Relaxed structures from a DFT study of one CO molecule in hydrogenated amorphous silicon carbonitride (SiCN:H) with 39% H (modelled as Si36N22C28H54)

They can include metastable forms, forms that only their symmetry keeps from distorting, and reference structures, such as a clean host or a free molecule. Many lattices were held, and may come from another functional. Learned potentials proposed many of the starting structures, and made any amorphous part.

A cell of the film with one added CO (29 C, 54 H, 22 N, 1 O and 36 Si atoms), relaxed in r2SCAN+rVV10:
142
Lattice="11.2505 -0.0813 -0.3651 -0.0861 11.3931 0.3412 -0.3669 0.3356 11.7494" pbc="T T T"
Si 7 0.377 -0.084
O 0.293 1.379 0.106
H 9.125 2.812 0.109
C 9.427 3.868 0.097
Si 10.948 8.02 0.112
H 3.521 0.787 0.201
H 5.957 1.367 0.306
H 0.141 5.864 0.281
Si 3.993 6.3 0.33
Si 2.511 8.658 0.341
Si 5.411 8.978 0.36
H 9.26 9.59 0.432
N 9.455 8.627 0.679
Si 8.137 7.499 0.919
N 0.979 9.249 0.856
N 2.602 7.08 1.02
H 9.504 4.206 1.13
N -0.032 6.46 1.091
N 3.901 9.404 1.155
H 6.019 5.159 1.269
C 6.594 8.332 1.637
C 5.16 5.685 1.705
H 8.814 11.145 1.695
C 7.736 11.292 1.838
H 9.645 6.205 2.031
Si 1.334 6.675 2.129
H 7.73 0.761 2.171
H 4.58 4.936 2.264
N 8.713 6.556 2.272
Si 0.912 9.528 2.548
Si 5.726 7.082 2.841
H 9.307 9.334 2.784
Si 7.084 9.782 2.758
H -0.083 10.595 2.776
Si 3.928 9.3 2.93
H 10.989 4.571 2.996
N 0.529 7.94 3.105
H 1.996 1.104 3.252
N 2.123 5.664 3.253
H 4.158 2.966 3.362
N 2.388 9.914 3.378
H 5.265 11.343 3.385
H 9.673 1.035 3.547
H 9.376 4.175 3.572
H 1.769 4.792 3.643
N 4.201 7.655 3.582
C 8.621 9.206 3.642
C 5.418 10.267 3.563
Si 8.576 7.34 3.845
C 10.439 4.173 3.851
H 10.735 3.13 3.986
N 6.894 6.968 4.147
C 1.855 0.894 4.317
H 5.294 2.029 4.363
C 4.434 2.712 4.395
Si 3.054 6.597 4.42
C 9.344 0.624 4.508
H 8.286 0.884 4.645
H 0.853 1.257 4.576
H 6.065 4.884 4.569
H 5.448 10.13 4.654
Si 0.312 7.972 4.818
Si 9.519 10.163 4.937
Si 1.792 10.487 4.919
H 6.513 6.924 5.087
C 10.014 6.961 5.107
H 9.903 1.133 5.303
Si 2.986 1.968 5.279
Si 4.974 4.254 5.324
C 0.082 9.806 5.313
Si 10.518 5.18 5.42
N 1.902 7.479 5.386
N 1.91 3.278 5.525
N 3.649 5.402 5.551
H 0.988 2.934 5.783
H 8.28 4.517 6.12
Si 2.317 4.629 6.475
C 9.278 4.459 6.578
H 7.905 9.263 6.557
C 8.986 9.478 6.604
C 2.429 9.995 6.602
N 0.754 5.269 6.706
H 5.024 10.71 6.712
N 3.544 1.358 6.845
H 6.411 2.945 6.758
H 9.502 3.397 6.763
Si 9.888 7.828 6.835
C 5.588 3.644 6.992
Si 2.114 8.095 6.981
H 6.784 6.026 7.059
Si 0.624 9.997 7.134
Si 3.725 11.004 7.391
H 0.678 5.962 7.456
H 8.917 0.569 7.565
H 4.255 7.465 7.627
Si 4.22 2.683 7.834
C 0.424 8.233 7.796
H 6.376 8.375 7.942
C 3.027 4.144 8.127
Si 6.353 4.993 8.058
N 9.023 7.018 8.145
Si 9.305 10.557 8.091
Si 9.248 5.275 8.247
C 3.314 7.431 8.197
H 6.401 11.167 8.435
H 2.144 3.797 8.691
C -0.071 10.683 8.731
H 0.345 0.248 8.807
N 6.033 8.582 8.88
H 6.043 1.764 9.009
H 10.536 4.985 8.956
N 3.809 10.456 9.037
H 7.988 3.422 9.104
C 7.817 4.51 9.119
Si 3.596 5.695 9.06
N 5.332 5.821 9.186
C 4.987 1.856 9.293
Si 3.504 8.755 9.547
Si 0.448 8.969 9.514
C 8.423 9.78 9.533
Si 6.614 10.133 9.476
Si 8.857 7.931 9.661
Si 5.925 7.254 10.008
H 4.96 2.555 10.14
N 10.527 8.14 10.173
Si 4.243 11.617 10.267
H 2.461 1.678 10.418
N 1.971 8.947 10.361
H 8.932 10.263 10.371
H 7.596 1.415 10.766
C 2.989 5.401 10.818
C 2.867 0.802 10.944
Si 7.715 5.085 10.894
H 1.892 5.38 10.867
C 7.63 6.998 10.884
H 3.329 4.373 11.017
C 4.514 7.946 10.986
C 5.721 10.718 11.062
C 10.448 0.793 11.257
H 10.047 4.252 11.379
H 1.968 11.476 11.38
H 6.454 4.587 11.506

A cell of the film with one added CO (29 C, 54 H, 22 N, 1 O and 36 Si atoms), relaxed in r2SCAN+rVV10:
142
Lattice="11.2505 -0.0813 -0.3651 -0.0861 11.3931 0.3412 -0.3669 0.3356 11.7494" pbc="T T T"
Si 7.022 0.375 -0.084
H 9.22 2.803 0.018
C 9.478 3.87 0.04
Si 10.947 8.02 0.124
H 3.557 0.782 0.236
H 6.006 1.395 0.291
H 0.147 5.866 0.295
Si 3.988 6.303 0.34
Si 2.505 8.663 0.353
Si 5.408 8.979 0.372
H 9.243 9.582 0.451
N 9.45 8.62 0.69
Si 8.133 7.492 0.93
N 0.973 9.253 0.865
N 2.6 7.084 1.032
H 9.593 4.174 1.081
N -0.033 6.461 1.104
C 0.879 2.147 1.174
N 3.898 9.407 1.166
O 1.523 3.08 1.268
H 6.013 5.159 1.279
C 6.593 8.331 1.646
C 5.155 5.685 1.714
H 8.829 11.15 1.71
C 7.748 11.289 1.844
H 9.64 6.198 2.041
Si 1.333 6.678 2.142
H 7.736 0.76 2.174
H 4.573 4.938 2.272
N 8.709 6.55 2.283
Si 0.907 9.536 2.557
H 9.309 9.334 2.795
Si 7.087 9.783 2.764
H -0.087 10.599 2.791
Si 5.723 7.082 2.852
Si 3.927 9.301 2.94
H 10.998 4.577 3.004
N 0.527 7.944 3.116
H 2.083 1.063 3.257
N 2.121 5.674 3.271
H 4.157 2.969 3.375
N 2.386 9.91 3.39
H 5.266 11.347 3.381
H 9.685 1.025 3.542
H 9.379 4.179 3.568
H 1.794 4.781 3.635
N 4.202 7.658 3.596
C 5.42 10.272 3.566
C 8.622 9.206 3.651
C 10.441 4.176 3.852
Si 8.575 7.34 3.854
H 10.736 3.133 3.989
N 6.894 6.969 4.157
C 1.88 0.89 4.317
H 5.299 2.035 4.373
C 4.438 2.716 4.407
Si 3.053 6.601 4.435
C 9.352 0.627 4.507
H 0.872 1.273 4.511
H 8.297 0.897 4.641
H 6.065 4.89 4.585
H 5.451 10.144 4.658
Si 0.312 7.975 4.828
Si 9.519 10.165 4.946
Si 1.793 10.484 4.933
H 6.511 6.932 5.096
C 10.014 6.964 5.116
H 9.917 1.137 5.298
Si 2.992 1.969 5.293
Si 4.973 4.258 5.337
C 0.082 9.81 5.327
Si 10.515 5.182 5.424
N 1.901 7.484 5.4
N 1.91 3.275 5.533
N 3.646 5.403 5.563
H 0.988 2.929 5.79
H 8.273 4.526 6.117
Si 2.313 4.628 6.483
C 9.27 4.465 6.577
H 7.903 9.264 6.563
C 8.984 9.48 6.612
C 2.427 9.996 6.617
N 0.75 5.268 6.711
H 5.023 10.709 6.729
H 6.408 2.948 6.772
H 9.488 3.401 6.764
Si 9.887 7.831 6.843
N 3.545 1.36 6.859
C 5.584 3.647 7.004
Si 2.112 8.098 6.995
H 6.772 6.034 7.067
Si 0.622 10 7.147
Si 3.723 11.006 7.407
H 0.674 5.962 7.46
H 8.912 0.57 7.568
H 4.254 7.472 7.64
Si 4.217 2.687 7.847
C 0.421 8.234 7.808
H 6.381 8.377 7.955
C 3.022 4.146 8.137
Si 6.347 4.998 8.066
Si 9.302 10.559 8.098
Si 9.242 5.279 8.247
N 9.018 7.023 8.153
C 3.313 7.435 8.209
H 6.399 11.171 8.449
H 2.139 3.8 8.702
C -0.076 10.684 8.744
H 10.532 4.987 8.95
N 6.038 8.585 8.893
H 6.036 1.766 9.027
H 7.983 3.426 9.101
C 7.812 4.513 9.12
Si 3.592 5.699 9.07
N 3.805 10.461 9.055
N 5.329 5.821 9.199
H 0.248 11.64 9.168
C 4.98 1.861 9.31
Si 0.444 8.97 9.525
C 8.423 9.787 9.547
Si 6.611 10.136 9.491
Si 3.499 8.758 9.561
Si 8.855 7.932 9.672
Si 5.922 7.255 10.02
H 4.954 2.561 10.155
N 10.524 8.138 10.184
Si 4.237 11.622 10.285
N 1.966 8.949 10.373
H 8.939 10.269 10.385
H 2.484 1.716 10.473
H 7.64 1.372 10.757
C 2.98 5.41 10.824
Si 7.723 5.083 10.897
H 1.882 5.405 10.872
C 7.628 6.996 10.894
C 2.871 0.82 10.981
H 3.303 4.378 11.028
C 4.512 7.949 10.996
C 5.718 10.722 11.076
H 10.069 4.315 11.276
H 1.952 11.516 11.426
H 6.478 4.571 11.532

A cell of the film with one added CO (29 C, 54 H, 22 N, 1 O and 36 Si atoms), relaxed in r2SCAN+rVV10:
142
Lattice="11.2505 -0.0813 -0.3651 -0.0861 11.3931 0.3412 -0.3669 0.3356 11.7494" pbc="T T T"
H 10.384 3.996 -0.19
Si 7.008 0.383 -0.085
H 9.111 2.813 0.131
Si 10.955 8.026 0.11
H 3.533 0.746 0.227
C 9.36 3.881 0.171
H 5.966 1.371 0.309
H 0.161 5.879 0.272
Si 3.999 6.306 0.326
Si 2.514 8.665 0.339
Si 5.417 8.982 0.358
H 9.248 9.584 0.422
N 9.459 8.627 0.678
Si 8.14 7.499 0.919
N 0.982 9.257 0.851
N 2.608 7.086 1.017
N -0.025 6.465 1.086
H 9.321 4.199 1.215
N 3.906 9.409 1.152
H 6.02 5.16 1.272
C 6.599 8.335 1.635
C 5.164 5.69 1.704
H 8.828 11.148 1.686
C 7.75 11.293 1.833
H 9.651 6.208 2.031
Si 1.341 6.682 2.126
H 7.748 0.762 2.167
H 4.579 4.945 2.263
N 8.719 6.559 2.272
Si 0.915 9.539 2.543
Si 5.731 7.086 2.84
H 9.314 9.336 2.784
Si 7.092 9.786 2.754
H -0.077 10.607 2.771
Si 3.933 9.305 2.926
H 10.982 4.575 2.999
N 0.534 7.947 3.101
H 2 1.11 3.255
N 2.128 5.669 3.25
H 4.165 2.968 3.364
N 2.393 9.919 3.374
H 5.271 11.349 3.372
H 9.681 1.031 3.539
H 9.377 4.172 3.591
H 1.77 4.799 3.641
N 4.206 7.661 3.58
C 8.627 9.208 3.641
C 5.425 10.275 3.556
Si 8.581 7.343 3.845
C 10.443 4.174 3.859
H 10.743 3.133 3.99
N 6.899 6.971 4.146
C 1.86 0.898 4.32
H 5.3 2.031 4.365
C 4.441 2.715 4.396
Si 3.061 6.6 4.417
C 9.352 0.627 4.502
H 8.295 0.889 4.638
H 0.859 1.26 4.58
H 6.074 4.884 4.569
H 5.455 10.144 4.647
Si 0.318 7.975 4.814
Si 9.526 10.166 4.936
Si 1.798 10.49 4.917
H 6.517 6.927 5.085
C 10.02 6.963 5.107
H 9.912 1.139 5.294
Si 2.992 1.972 5.281
Si 4.982 4.257 5.324
C 0.088 9.808 5.31
Si 10.527 5.183 5.426
N 1.908 7.482 5.382
N 1.917 3.283 5.525
N 3.657 5.406 5.549
H 0.995 2.94 5.785
H 8.296 4.501 6.137
Si 2.326 4.634 6.475
C 9.296 4.46 6.592
H 7.912 9.266 6.555
C 8.993 9.48 6.603
C 2.436 9.996 6.599
N 0.764 5.275 6.709
H 5.03 10.715 6.713
N 3.549 1.362 6.846
H 6.418 2.947 6.757
H 9.533 3.401 6.782
Si 9.895 7.83 6.834
C 5.596 3.646 6.992
Si 2.122 8.096 6.978
H 6.805 6.021 7.055
Si 0.63 9.994 7.128
Si 3.73 11.008 7.391
H 0.689 5.971 7.456
H 8.927 0.575 7.552
H 4.265 7.475 7.626
Si 4.227 2.687 7.835
C 0.431 8.23 7.793
H 6.389 8.387 7.938
C 3.036 4.148 8.126
Si 6.365 4.995 8.057
N 9.027 7.026 8.146
Si 9.316 10.565 8.085
C 3.323 7.437 8.194
Si 9.256 5.283 8.258
H 6.41 11.178 8.436
H 2.155 3.805 8.695
C -0.062 10.682 8.72
N 6.051 8.593 8.878
H 6.048 1.766 9.01
H 10.541 5.003 8.976
N 3.814 10.461 9.038
H 7.998 3.424 9.11
C 7.826 4.512 9.126
Si 3.607 5.7 9.057
H 0.275 11.635 9.134
N 5.343 5.832 9.176
C 4.993 1.859 9.295
Si 3.507 8.761 9.546
Si 0.454 8.971 9.509
C 8.436 9.796 9.536
Si 6.624 10.144 9.478
Si 8.863 7.939 9.662
Si 5.932 7.263 10.002
O 10.437 1.678 10.12
H 4.966 2.558 10.141
N 10.533 8.145 10.171
Si 4.248 11.621 10.269
N 1.975 8.951 10.358
H 8.952 10.282 10.37
H 2.518 1.724 10.46
C -0.007 2.546 10.637
H 7.603 1.416 10.763
C 2.999 5.407 10.813
Si 7.697 5.09 10.898
H 1.902 5.382 10.859
C 7.632 7.004 10.883
C 2.877 0.811 10.956
H 3.337 4.378 11.014
C 4.521 7.952 10.981
C 5.727 10.723 11.062
H 1.948 11.513 11.354
H 6.416 4.604 11.478

A cell of the film with one added CO (29 C, 54 H, 22 N, 1 O and 36 Si atoms), relaxed in r2SCAN+rVV10:
142
Lattice="11.2505 -0.0813 -0.3651 -0.0861 11.3931 0.3412 -0.3669 0.3356 11.7494" pbc="T T T"
Si 7.012 0.369 -0.084
C 9.486 3.863 0.046
H 9.202 2.802 0.065
Si 10.953 8.017 0.123
H 3.537 0.786 0.222
H 5.974 1.355 0.315
H 0.148 5.86 0.3
Si 3.991 6.306 0.339
Si 2.511 8.666 0.351
Si 5.414 8.975 0.369
H 9.238 9.565 0.425
N 9.456 8.613 0.691
Si 8.139 7.482 0.926
N 0.978 9.253 0.864
N 2.606 7.088 1.032
H 9.62 4.198 1.075
N -0.024 6.46 1.107
H 6.026 5.19 1.242
N 3.905 9.406 1.165
C 6.597 8.32 1.642
C 5.165 5.689 1.705
H 8.841 11.099 1.664
C 7.767 11.26 1.821
H 9.66 6.208 2.034
Si 1.343 6.681 2.143
H 7.793 0.719 2.167
H 4.605 4.917 2.253
N 8.722 6.541 2.279
C 7.159 3.132 2.405
Si 0.916 9.537 2.555
H 9.318 9.325 2.794
Si 7.096 9.77 2.756
H -0.077 10.604 2.786
Si 5.728 7.079 2.851
Si 3.934 9.304 2.941
N 0.535 7.946 3.115
H 2 1.113 3.27
N 2.143 5.672 3.262
H 4.134 2.962 3.388
H -0.084 4.577 3.428
N 2.394 9.92 3.389
H 5.282 11.348 3.363
O 7.474 3.112 3.498
H 9.475 4.343 3.488
H 9.657 1.028 3.555
N 4.21 7.659 3.6
C 8.629 9.197 3.648
C 5.433 10.274 3.558
H 1.798 4.798 3.655
C 10.492 4.193 3.863
Si 8.584 7.333 3.851
H 10.618 3.121 4.032
N 6.904 6.956 4.151
C 1.842 0.9 4.333
H 5.251 2.025 4.412
C 4.403 2.721 4.426
Si 3.057 6.604 4.44
C 9.339 0.613 4.518
H 0.834 1.256 4.575
H 6.006 4.933 4.596
H 8.283 0.867 4.667
H 5.467 10.155 4.65
Si 0.314 7.979 4.827
Si 9.521 10.158 4.945
Si 1.792 10.492 4.93
H 6.524 6.914 5.091
C 10.02 6.966 5.116
H 9.903 1.124 5.31
Si 2.955 1.978 5.309
C 0.084 9.809 5.324
Si 4.945 4.265 5.35
Si 10.529 5.19 5.435
N 1.901 7.486 5.397
N 1.879 3.285 5.557
N 3.623 5.408 5.583
H 0.951 2.947 5.803
H 8.272 4.537 6.094
Si 2.298 4.634 6.506
C 9.264 4.468 6.563
H 7.905 9.26 6.563
C 8.986 9.476 6.612
C 2.429 9.998 6.613
H 9.476 3.402 6.744
N 0.745 5.286 6.746
H 5.021 10.729 6.723
H 6.4 2.95 6.759
Si 9.89 7.831 6.843
N 3.526 1.363 6.867
C 5.578 3.646 7.004
Si 2.114 8.098 6.993
H 6.77 6.031 7.068
Si 0.624 10.001 7.145
Si 3.72 11.011 7.405
H 0.671 5.984 7.491
H 8.912 0.568 7.569
H 4.255 7.465 7.64
C 0.424 8.237 7.807
Si 4.213 2.684 7.852
H 6.386 8.367 7.952
Si 6.347 4.993 8.066
Si 9.304 10.558 8.096
C 3.02 4.142 8.15
Si 9.241 5.273 8.237
N 9.023 7.019 8.151
C 3.313 7.432 8.209
H 6.403 11.162 8.442
H 2.142 3.795 8.72
C -0.073 10.686 8.742
H 0.335 0.25 8.824
H 10.531 4.976 8.936
N 6.043 8.577 8.889
H 6.04 1.757 9.017
N 3.809 10.457 9.049
H 7.987 3.42 9.094
C 7.816 4.508 9.114
Si 3.594 5.696 9.075
N 5.33 5.817 9.2
C 4.986 1.854 9.307
Si 0.448 8.973 9.524
C 8.427 9.783 9.545
Si 6.614 10.13 9.485
Si 3.503 8.756 9.558
Si 8.86 7.928 9.67
Si 5.927 7.249 10.018
H 4.968 2.553 10.155
N 10.529 8.137 10.184
Si 4.239 11.617 10.282
H 2.475 1.699 10.447
N 1.971 8.949 10.371
H 8.942 10.267 10.382
H 7.611 1.398 10.76
C 2.984 5.406 10.832
Si 7.733 5.076 10.891
H 1.886 5.392 10.879
C 7.635 6.991 10.889
C 2.866 0.812 10.967
H 3.319 4.377 11.033
C 4.516 7.946 10.993
C 5.721 10.713 11.069
H 10.08 4.264 11.274
H 1.952 11.502 11.407
H 6.481 4.578 11.511

A cell of the film with one added CO (29 C, 54 H, 22 N, 1 O and 36 Si atoms), relaxed in r2SCAN+rVV10:
142
Lattice="11.2505 -0.0813 -0.3651 -0.0861 11.3931 0.3412 -0.3669 0.3356 11.7494" pbc="T T T"
Si 6.975 0.37 -0.07
H 9.169 2.8 0.039
C 9.429 3.867 0.056
Si 10.901 8.014 0.137
H 3.507 0.782 0.245
H 5.957 1.389 0.305
H 0.101 5.86 0.308
Si 3.943 6.297 0.353
Si 2.46 8.657 0.366
Si 5.363 8.975 0.386
H 9.199 9.578 0.464
N 9.405 8.616 0.703
Si 8.087 7.488 0.943
N 0.927 9.247 0.878
N 2.554 7.079 1.045
H 9.547 4.174 1.095
N -0.078 6.455 1.117
C 0.822 2.193 1.218
N 3.852 9.401 1.179
O 1.488 3.113 1.286
H 5.968 5.153 1.292
C 5.111 5.68 1.728
C 6.547 8.326 1.66
H 8.781 11.146 1.724
C 7.701 11.285 1.858
H 9.595 6.194 2.055
H 7.688 0.756 2.188
Si 1.288 6.673 2.155
H 4.529 4.932 2.286
N 8.664 6.546 2.296
Si 0.861 9.53 2.569
H 9.263 9.33 2.808
Si 7.041 9.778 2.778
H -0.13 10.595 2.803
Si 5.679 7.077 2.865
H 10.951 4.574 3.016
Si 3.881 9.295 2.954
N 0.481 7.938 3.129
H 2.068 1.051 3.263
N 2.075 5.669 3.285
H 4.118 2.963 3.39
N 2.34 9.901 3.403
H 5.219 11.341 3.395
H 9.639 1.021 3.554
H 9.334 4.172 3.58
H 1.748 4.776 3.648
N 4.157 7.652 3.609
C 5.373 10.267 3.58
C 8.577 9.202 3.664
C 10.395 4.172 3.865
Si 8.53 7.336 3.867
H 10.694 3.13 4.001
N 6.849 6.965 4.17
C 1.845 0.886 4.321
H 5.258 2.031 4.392
C 4.397 2.713 4.423
Si 3.007 6.596 4.448
C 9.308 0.623 4.52
H 0.837 1.277 4.494
H 6.021 4.889 4.601
H 8.253 0.896 4.657
H 5.404 10.138 4.672
Si 0.267 7.971 4.841
Si 1.748 10.481 4.945
Si 9.474 10.162 4.959
H 6.466 6.929 5.11
C 9.969 6.96 5.129
H 9.876 1.133 5.309
Si 2.95 1.964 5.306
C 0.037 9.807 5.34
Si 4.929 4.255 5.352
Si 10.47 5.177 5.437
N 1.856 7.48 5.413
N 1.865 3.268 5.546
N 3.6 5.398 5.577
H 0.945 2.919 5.804
H 8.227 4.524 6.13
Si 2.268 4.622 6.496
C 9.224 4.461 6.59
H 7.857 9.26 6.576
C 8.938 9.476 6.625
C 2.382 9.993 6.63
N 0.705 5.262 6.723
H 4.978 10.703 6.742
H 6.364 2.945 6.787
H 9.441 3.398 6.776
N 3.502 1.355 6.872
Si 9.842 7.827 6.856
C 5.539 3.643 7.019
Si 2.067 8.094 7.007
H 6.726 6.03 7.081
Si 0.577 9.996 7.16
Si 3.678 11.001 7.42
H 0.63 5.957 7.472
H 8.867 0.566 7.582
H 4.209 7.467 7.653
C 0.376 8.23 7.821
Si 4.172 2.682 7.861
H 6.336 8.373 7.968
Si 6.302 4.994 8.08
Si 9.257 10.556 8.111
C 2.977 4.141 8.15
N 8.972 7.019 8.166
C 3.268 7.431 8.222
Si 9.196 5.275 8.26
H 6.353 11.167 8.462
H 2.095 3.795 8.716
C -0.121 10.68 8.757
N 5.992 8.58 8.906
H 5.991 1.763 9.044
H 10.487 4.983 8.962
H 7.938 3.422 9.115
C 7.767 4.51 9.133
Si 3.547 5.694 9.083
N 3.759 10.456 9.068
N 5.283 5.817 9.213
H 0.203 11.635 9.183
C 4.934 1.856 9.324
Si 0.399 8.966 9.539
Si 6.565 10.132 9.504
Si 3.453 8.753 9.574
C 8.377 9.783 9.56
Si 8.809 7.928 9.685
Si 5.877 7.25 10.033
H 4.905 2.556 10.17
N 10.478 8.133 10.197
Si 4.19 11.617 10.298
N 1.921 8.944 10.386
H 8.893 10.264 10.398
H 2.434 1.707 10.479
H 7.592 1.369 10.772
C 2.935 5.404 10.838
Si 7.676 5.079 10.91
H 1.837 5.397 10.886
C 7.582 6.992 10.907
C 2.823 0.814 10.991
H 3.26 4.372 11.041
C 4.467 7.944 11.01
C 5.672 10.717 11.089
H 10.02 4.306 11.29
H 1.906 11.509 11.439
H 6.431 4.568 11.544

A cell of the film with one added CO (29 C, 54 H, 22 N, 1 O and 36 Si atoms), relaxed in r2SCAN+rVV10:
142
Lattice="11.2505 -0.0813 -0.3651 -0.0861 11.3931 0.3412 -0.3669 0.3356 11.7494" pbc="T T T"
Si 7.102 0.332 -0.138
H 9.23 2.781 0.047
C 9.512 3.843 0.049
Si 10.979 8.009 0.112
H 3.595 0.795 0.207
H 6.118 1.385 0.21
H 0.176 5.854 0.289
Si 4.012 6.302 0.325
Si 2.536 8.662 0.339
Si 5.442 8.964 0.355
H 9.266 9.56 0.42
N 9.481 8.605 0.679
Si 8.166 7.474 0.917
N 1.002 9.248 0.852
N 2.628 7.084 1.019
H 9.621 4.161 1.087
N 0 6.452 1.097
H 6.05 5.209 1.219
N 3.933 9.399 1.15
C 6.625 8.313 1.63
C 5.187 5.694 1.691
H 8.89 11.085 1.675
C 7.812 11.246 1.799
H 9.674 6.182 2.032
H 7.819 0.715 2.129
Si 1.367 6.675 2.131
H 4.635 4.913 2.232
C 6.65 2.996 2.276
N 8.742 6.533 2.272
Si 0.941 9.532 2.544
Si 7.126 9.766 2.738
Si 5.752 7.078 2.841
H 9.344 9.309 2.786
H -0.053 10.597 2.775
O 7.559 3.155 2.942
Si 3.961 9.302 2.926
N 0.561 7.941 3.104
N 2.169 5.665 3.249
H 2.007 1.114 3.269
H 5.308 11.348 3.324
H 4.162 2.937 3.384
H -0.114 4.629 3.397
N 2.419 9.917 3.376
H 9.679 1.023 3.538
H 9.477 4.267 3.521
C 5.46 10.277 3.534
H 1.817 4.794 3.642
N 4.234 7.658 3.588
C 8.652 9.187 3.639
Si 8.605 7.322 3.844
C 10.517 4.188 3.853
H 10.725 3.125 3.996
N 6.923 6.948 4.144
C 1.862 0.891 4.332
H 5.276 2 4.41
C 4.432 2.702 4.422
Si 3.085 6.598 4.425
C 9.354 0.609 4.498
H 8.294 0.86 4.633
H 0.856 1.242 4.589
H 6.061 4.885 4.573
H 5.495 10.174 4.628
Si 0.339 7.97 4.816
Si 9.544 10.152 4.933
Si 1.817 10.483 4.919
H 6.54 6.913 5.083
C 10.045 6.955 5.107
H 9.906 1.126 5.294
Si 2.981 1.966 5.304
Si 4.982 4.248 5.336
C 0.108 9.801 5.313
Si 10.559 5.179 5.426
N 1.928 7.477 5.385
N 1.912 3.279 5.546
N 3.663 5.399 5.563
H 0.984 2.946 5.795
H 8.308 4.516 6.092
Si 2.335 4.629 6.492
C 9.301 4.453 6.561
H 7.93 9.252 6.553
C 9.012 9.467 6.601
C 2.454 9.988 6.602
H 9.519 3.389 6.744
N 0.78 5.279 6.733
H 5.045 10.72 6.707
H 6.431 2.937 6.753
Si 9.917 7.82 6.832
N 3.55 1.352 6.862
C 5.608 3.634 6.995
Si 2.141 8.088 6.982
H 6.801 6.018 7.065
Si 0.649 9.991 7.134
Si 3.746 10.999 7.394
H 0.705 5.976 7.478
H 8.938 0.556 7.56
H 4.282 7.455 7.63
Si 4.243 2.673 7.842
C 0.45 8.227 7.796
H 6.427 8.336 7.938
C 3.052 4.133 8.137
Si 6.376 4.979 8.061
N 9.051 7.007 8.141
Si 9.332 10.547 8.085
Si 9.272 5.262 8.233
C 3.34 7.421 8.198
H 6.43 11.141 8.419
H 2.169 3.786 8.701
C -0.047 10.676 8.731
H 10.56 4.968 8.937
N 6.075 8.553 8.87
H 6.076 1.751 9.005
N 3.841 10.444 9.037
H 8.019 3.408 9.089
C 7.845 4.494 9.11
Si 3.62 5.684 9.066
N 5.356 5.8 9.195
H 0.275 11.633 9.155
C 5.021 1.843 9.294
Si 3.528 8.746 9.546
Si 0.474 8.963 9.513
C 8.454 9.768 9.531
Si 6.641 10.108 9.462
Si 8.889 7.916 9.66
Si 5.954 7.234 10.008
H 4.998 2.54 10.142
N 10.557 8.127 10.173
Si 4.277 11.605 10.269
H 2.515 1.689 10.434
N 1.997 8.943 10.359
H 8.962 10.254 10.37
H 7.743 1.28 10.692
C 3.006 5.398 10.822
Si 7.769 5.064 10.888
H 1.908 5.384 10.867
C 7.663 6.977 10.882
C 2.912 0.807 10.96
H 3.342 4.37 11.028
C 4.542 7.937 10.979
C 5.757 10.693 11.048
H 10.116 4.251 11.301
H 1.999 11.5 11.42
H 6.523 4.557 11.526
